Relaxed structures: P42/mnm TaO2(100) on Pm-3m ScPt3(111)

2 cells of TaO2(100) on 1 of ScPt3(111), with [001] along [10-1]; the film is strained by −1.5% and −1.7% in the plane and +2.0% along its normal. The learned potential PET-MAD placed the film on the substrate, for up to three pairs of terminations. DFT then relaxed up to 6 Å on each side of the interface, with the rest of the substrate held and the rest of the film rigid, and the same atoms of each slab alone.

The interface (20 O, 18 Pt, 6 Sc and 10 Ta atoms), relaxed in r2SCAN+rVV10:
54
Lattice="5.6193 0 0 -2.8096 4.8664 0 0 0 38.4" pbc="T T F"
Sc 2.806 1.625 6.602
Pt -0.002 1.657 6.632
Pt -1.38 4.043 6.63
Pt 1.377 4.044 6.631
Pt 1.407 0.816 8.911
Pt 4.212 0.815 8.91
Sc -0.001 3.246 8.873
Pt 2.809 3.245 8.91
Sc 0 0 11.183
Pt 2.81 0 11.183
Pt -1.405 2.433 11.183
Pt 1.405 2.433 11.183
Pt 0 1.622 13.477
Sc 2.81 1.622 13.477
Pt -1.405 4.055 13.477
Pt 1.405 4.055 13.477
Pt 1.409 0.834 15.767
Pt 4.217 0.831 15.764
Sc 0.005 3.267 15.793
Pt 2.816 3.261 15.76
Sc 0.006 0.084 18.034
Pt 2.817 0.077 18.04
Pt 4.189 2.454 18.141
Pt 1.442 2.455 18.151
O 2.818 4.683 20.058
O 0.002 4.697 20.151
Ta -1.394 3.337 20.483
Ta 1.403 3.341 20.489
O 0.004 2.313 21.596
O 2.815 2.312 21.577
O -1.408 4.699 22.277
O 1.419 4.702 22.272
Ta 0.007 0.97 23.104
Ta 2.816 0.972 23.096
O 1.42 2.099 24.101
O 4.212 2.1 24.1
O 0.005 4.579 24.651
O 2.814 4.598 24.675
Ta -1.401 3.409 25.618
Ta 1.409 3.409 25.618
O 0.005 2.286 26.658
O 2.815 2.286 26.658
O -1.4 4.681 27.16
O 1.41 4.681 27.16
Ta 0.002 0.993 28.125
Ta 2.812 0.993 28.125
O 1.408 2.186 29.143
O 4.217 2.186 29.143
O 0.006 4.765 29.85
O 2.816 4.765 29.85
Ta -1.402 3.466 30.544
Ta 1.408 3.466 30.544
O 0.004 3.033 31.808
O 2.813 3.033 31.808

The strained slab of P42/mnm TaO2(100) alone (20 O and 10 Ta atoms), relaxed in r2SCAN+rVV10:
30
Lattice="5.6193 0 0 -2.8096 4.8664 0 0 0 25.6" pbc="T T F"
O 2.686 3.748 6.782
O 0.12 3.797 6.805
Ta -1.407 3.371 7.784
Ta 1.406 3.147 8.205
O -0.172 1.972 8.524
O 2.992 1.99 8.568
O -1.406 4.607 9.208
O 1.398 4.535 9.422
Ta 0.107 0.987 10.31
Ta 2.69 0.982 10.319
O 4.216 2.127 11.244
O 1.396 2.14 11.423
O -0.01 4.57 11.816
O 2.82 4.556 11.796
Ta -1.407 3.426 12.835
Ta 1.403 3.426 12.835
O 0 2.304 13.875
O 2.809 2.304 13.875
O -1.406 4.699 14.378
O 1.404 4.699 14.378
Ta -0.004 1.01 15.342
Ta 2.806 1.01 15.342
O 1.402 2.204 16.36
O 4.211 2.204 16.36
O 0 4.782 17.068
O 2.81 4.782 17.068
Ta -1.408 3.484 17.761
Ta 1.402 3.484 17.761
O -0.002 3.05 19.025
O 2.807 3.05 19.025
